Relaxed structures: P4/nmm NaMgAs(001) on P21/m HfS3(001)

6 cells of NaMgAs(001) on 6 of HfS3(001), with [100] along [1-20]; the film is strained by +0.9% and −4.8% in the plane and +1.5% along its normal. The learned potential PET-MAD placed the film on the substrate, for up to three pairs of terminations. DFT then relaxed up to 6 Å on each side of the interface, with the rest of the substrate held and the rest of the film rigid, and the same atoms of each slab alone.

The interface (36 As, 36 Hf, 36 Mg, 36 Na and 108 S atoms), relaxed in r2SCAN+rVV10:
252
Lattice="7.1818 5.0957 0 -7.1818 10.1914 0 0 0 60.48" pbc="T T F"
S 0.893 1.917 7.344
S -2.692 4.937 7.334
S 0.899 4.937 7.334
S 4.49 4.937 7.334
S -2.698 7.013 7.344
S 0.893 7.013 7.344
S 4.484 7.013 7.344
S -6.282 10.032 7.334
S -2.692 10.032 7.334
S 0.899 10.032 7.334
S -2.698 12.108 7.344
S 0.893 12.108 7.344
Hf -0.899 5.973 8.893
Hf 2.691 5.973 8.893
Hf 6.282 5.973 8.893
Hf -4.49 11.069 8.893
Hf -0.899 11.069 8.893
Hf 2.691 11.069 8.893
S -0.899 3.425 9.794
S 2.692 3.425 9.794
S -4.49 8.521 9.794
S -0.899 8.521 9.794
S 2.692 8.521 9.794
S -0.899 13.617 9.794
S 0.897 0.874 10.741
S -2.694 5.97 10.741
S 0.897 5.97 10.741
S 4.488 5.97 10.741
S -2.694 11.066 10.741
S 0.897 11.066 10.741
Hf 0.898 3.424 11.639
Hf 4.489 3.424 11.639
Hf -2.693 8.519 11.639
Hf 0.898 8.519 11.639
Hf 4.489 8.519 11.639
Hf 0.898 13.615 11.639
S -0.898 2.38 13.184
S 2.693 2.38 13.184
S -0.898 4.452 13.2
S 2.693 4.452 13.2
S -4.489 7.475 13.184
S -0.898 7.475 13.184
S 2.693 7.475 13.184
S -4.489 9.548 13.2
S -0.898 9.548 13.2
S 2.693 9.548 13.2
S -0.898 12.571 13.184
S -0.898 14.644 13.2
S 0.898 1.025 16.242
S -2.693 6.121 16.242
S 0.898 6.121 16.242
S 4.489 6.121 16.242
S -2.693 11.216 16.242
S 0.898 11.216 16.242
S 0.898 3.098 16.257
S -2.693 8.193 16.257
S 0.898 8.193 16.257
S 4.489 8.193 16.257
S -2.693 13.289 16.257
S 0.898 13.289 16.257
Hf -0.898 2.054 17.803
Hf 2.693 2.054 17.803
Hf -4.489 7.149 17.803
Hf -0.898 7.149 17.803
Hf 2.693 7.149 17.803
Hf -0.898 12.245 17.803
S -0.898 4.603 18.704
S 2.693 4.603 18.704
S 6.284 4.603 18.704
S -4.489 9.698 18.704
S -0.898 9.698 18.704
S 2.693 9.698 18.704
S 0.898 2.053 19.656
S -2.693 7.149 19.656
S 0.898 7.149 19.656
S 4.489 7.149 19.656
S -2.693 12.245 19.656
S 0.898 12.245 19.656
Hf -2.693 4.602 20.557
Hf 0.898 4.602 20.557
Hf 4.489 4.602 20.557
Hf -6.284 9.698 20.557
Hf -2.693 9.698 20.557
Hf 0.898 9.698 20.557
S -0.898 3.558 22.103
S 2.693 3.558 22.103
S -0.898 5.631 22.118
S 2.693 5.631 22.118
S 6.284 5.631 22.118
S -4.489 8.654 22.103
S -0.898 8.654 22.103
S 2.693 8.654 22.103
S -4.489 10.727 22.118
S -0.898 10.727 22.118
S 2.693 10.727 22.118
S -0.898 13.75 22.103
S 0.898 2.203 25.16
S -2.693 4.276 25.176
S 0.898 4.276 25.176
S 4.489 4.276 25.176
S -2.693 7.299 25.16
S 0.898 7.299 25.16
S 4.489 7.299 25.16
S -6.284 9.372 25.176
S -2.693 9.372 25.176
S 0.898 9.372 25.176
S -2.693 12.395 25.16
S 0.898 12.395 25.16
Hf -0.898 3.232 26.721
Hf 2.693 3.232 26.721
Hf -4.489 8.328 26.721
Hf -0.898 8.328 26.721
Hf 2.693 8.328 26.721
Hf -0.898 13.424 26.721
S -0.898 5.781 27.609
S 6.288 5.768 27.633
S -0.901 10.891 27.635
S 2.722 5.783 27.66
S -4.488 10.877 27.688
S 2.664 10.875 27.661
S 0.905 3.231 28.565
S 4.471 3.235 28.566
S -2.7 8.331 28.566
S 0.904 8.328 28.564
S 4.482 8.329 28.564
S 0.915 13.423 28.566
Hf 0.843 0.65 29.539
Hf -2.676 5.789 29.455
Hf 0.88 5.774 29.455
Hf 4.565 5.752 29.539
Hf -2.638 10.913 29.541
Hf 0.822 10.907 29.541
S -0.901 1.912 30.912
S -0.895 9.653 30.916
S -0.901 4.685 30.996
S 2.673 6.82 31.049
S -0.894 6.876 30.998
S -0.899 12.313 30.974
S -0.897 14.543 30.976
S 2.684 4.74 31.05
S -4.48 6.824 31.052
S -4.469 9.84 31.087
S 2.715 9.839 31.052
S -4.509 11.917 31.086
Na -2.584 4.423 33.389
Na 0.81 7.218 33.379
Na -1.375 10.658 33.448
Na -0.378 0.972 33.452
Na 3.336 3.563 33.54
Na -5.081 8.06 33.54
As 0.325 4.116 34.8
As 3.917 6.661 34.806
As -2.082 7.521 34.803
As 1.509 10.072 34.807
As -4.468 10.914 34.854
As -0.877 13.462 34.866
Mg -1.474 2.847 36.299
Mg 2.108 5.402 36.286
Mg -3.864 6.235 36.29
Mg -0.281 8.79 36.3
Mg -0.878 5.818 36.437
Mg 2.713 8.366 36.431
Mg -6.265 9.645 36.36
Mg -2.672 12.183 36.36
Mg 1.507 2.433 36.461
Mg 5.099 4.981 36.47
Mg -3.263 9.205 36.463
Mg 0.327 11.753 36.47
As -0.285 1.161 38.022
As 3.301 3.71 38.014
As -2.674 4.543 37.997
As 0.918 7.094 37.996
As -5.057 7.928 38.014
As -1.471 10.476 38.022
Na 0.319 4.12 39.038
Na 3.91 6.668 39.038
Na -2.075 7.517 39.038
Na 1.516 10.065 39.038
Na -4.469 10.914 39.038
Na -0.878 13.462 39.038
Na -0.279 1.149 40.97
Na 3.312 3.697 40.97
Na -2.673 4.546 40.97
Na 0.918 7.094 40.97
Na -5.067 7.943 40.97
Na -1.476 10.491 40.97
As 0.32 4.12 42.017
As 3.911 6.668 42.017
As -2.074 7.517 42.017
As 1.517 10.065 42.017
As -4.467 10.914 42.017
As -0.877 13.462 42.017
Mg 1.517 2.423 43.62
Mg -1.475 2.848 43.579
Mg 5.108 4.971 43.62
Mg 2.116 5.396 43.579
Mg -0.877 5.821 43.62
Mg -3.869 6.245 43.579
Mg 2.714 8.368 43.62
Mg -0.278 8.793 43.579
Mg -3.271 9.218 43.62
Mg -6.263 9.642 43.579
Mg 0.32 11.766 43.62
Mg -2.672 12.19 43.579
As -0.279 1.148 45.18
As 3.312 3.695 45.18
As -2.673 4.545 45.18
As 0.918 7.093 45.18
As -5.067 7.942 45.18
As -1.476 10.49 45.18
Na 0.319 4.12 46.227
Na 3.91 6.668 46.227
Na -2.075 7.517 46.227
Na 1.516 10.065 46.227
Na -4.469 10.914 46.227
Na -0.878 13.462 46.227
Na -0.279 1.149 48.159
Na 3.312 3.697 48.159
Na -2.673 4.546 48.159
Na 0.918 7.094 48.159
Na -5.067 7.943 48.159
Na -1.476 10.491 48.159
As 0.312 4.121 49.168
As 3.903 6.669 49.168
As -2.082 7.518 49.168
As 1.509 10.066 49.168
As -4.476 10.915 49.168
As -0.885 13.463 49.168
Mg -1.486 2.848 50.715
Mg 2.105 5.396 50.715
Mg -3.88 6.245 50.715
Mg -0.289 8.793 50.715
Mg -6.274 9.642 50.715
Mg -2.683 12.19 50.715
Mg 1.504 2.422 50.761
Mg 5.095 4.97 50.761
Mg -0.89 5.819 50.761
Mg 2.701 8.367 50.761
Mg -3.284 9.217 50.761
Mg 0.307 11.764 50.761
As -0.292 1.149 52.333
As 3.299 3.697 52.333
As -2.686 4.546 52.333
As 0.905 7.094 52.333
As -5.079 7.943 52.333
As -1.489 10.491 52.333
Na 0.309 4.125 53.268
Na 3.9 6.673 53.268
Na -2.085 7.522 53.268
Na 1.506 10.07 53.268
Na -4.479 10.92 53.268
Na -0.888 13.467 53.268

The strained slab of P4/nmm NaMgAs(001) alone (36 As, 36 Mg and 36 Na atoms), relaxed in r2SCAN+rVV10:
108
Lattice="7.1818 5.0957 0 -7.1818 10.1914 0 0 0 33.6" pbc="T T F"
Na -0.278 1.154 7.072
Na 3.313 3.701 7.072
Na -2.672 4.551 7.072
Na 0.919 7.099 7.072
Na -5.066 7.948 7.072
Na -1.475 10.496 7.072
As 0.32 4.124 8.015
As 3.911 6.672 8.015
As -2.074 7.521 8.015
As 1.517 10.069 8.015
As -4.468 10.918 8.015
As -0.877 13.466 8.015
Mg 1.517 2.425 9.646
Mg -1.475 2.85 9.597
Mg 5.108 4.973 9.646
Mg 2.116 5.398 9.597
Mg -0.877 5.823 9.646
Mg -3.869 6.247 9.597
Mg 2.714 8.37 9.646
Mg -0.278 8.795 9.597
Mg -3.271 9.22 9.646
Mg -6.263 9.644 9.597
Mg 0.32 11.768 9.646
Mg -2.672 12.192 9.597
As -0.279 1.151 11.2
As 3.312 3.699 11.2
As -2.673 4.548 11.2
As 0.918 7.096 11.2
As -5.066 7.946 11.2
As -1.475 10.493 11.2
Na 0.321 4.122 12.234
Na 3.911 6.67 12.234
Na -2.073 7.519 12.234
Na 1.517 10.067 12.234
Na -4.467 10.916 12.234
Na -0.876 13.464 12.234
Na -0.277 1.151 14.167
Na 3.314 3.699 14.167
Na -2.671 4.548 14.167
Na 0.92 7.096 14.167
Na -5.065 7.945 14.167
Na -1.474 10.493 14.167
As 0.322 4.122 15.214
As 3.913 6.67 15.214
As -2.072 7.519 15.214
As 1.519 10.067 15.214
As -4.466 10.916 15.214
As -0.875 13.464 15.214
Mg 1.519 2.426 16.816
Mg -1.474 2.85 16.775
Mg 5.11 4.973 16.816
Mg 2.117 5.398 16.775
Mg -0.875 5.823 16.816
Mg -3.868 6.247 16.775
Mg 2.716 8.37 16.816
Mg -0.277 8.795 16.775
Mg -3.269 9.22 16.816
Mg -6.261 9.644 16.775
Mg 0.322 11.768 16.816
Mg -2.671 12.192 16.775
As -0.277 1.15 18.377
As 3.314 3.698 18.377
As -2.671 4.547 18.377
As 0.92 7.095 18.377
As -5.065 7.944 18.377
As -1.474 10.492 18.377
Na 0.321 4.122 19.423
Na 3.911 6.67 19.423
Na -2.073 7.519 19.423
Na 1.517 10.067 19.423
Na -4.467 10.916 19.423
Na -0.876 13.464 19.423
Na -0.277 1.151 21.355
Na 3.314 3.699 21.355
Na -2.671 4.548 21.355
Na 0.92 7.096 21.355
Na -5.065 7.945 21.355
Na -1.474 10.493 21.355
As 0.314 4.123 22.364
As 3.905 6.671 22.364
As -2.08 7.52 22.364
As 1.511 10.068 22.364
As -4.474 10.917 22.364
As -0.883 13.465 22.364
Mg -1.484 2.85 23.911
Mg 2.107 5.398 23.911
Mg -3.878 6.247 23.911
Mg -0.287 8.795 23.911
Mg -6.272 9.645 23.911
Mg -2.681 12.192 23.911
Mg 1.506 2.424 23.957
Mg 5.097 4.972 23.957
Mg -0.888 5.822 23.957
Mg 2.703 8.369 23.957
Mg -3.282 9.219 23.957
Mg 0.309 11.766 23.957
As -0.29 1.151 25.529
As 3.301 3.699 25.529
As -2.684 4.548 25.529
As 0.907 7.096 25.529
As -5.078 7.945 25.529
As -1.487 10.493 25.529
Na 0.31 4.127 26.465
Na 3.901 6.675 26.465
Na -2.084 7.525 26.465
Na 1.507 10.072 26.465
Na -4.478 10.922 26.465
Na -0.887 13.47 26.465
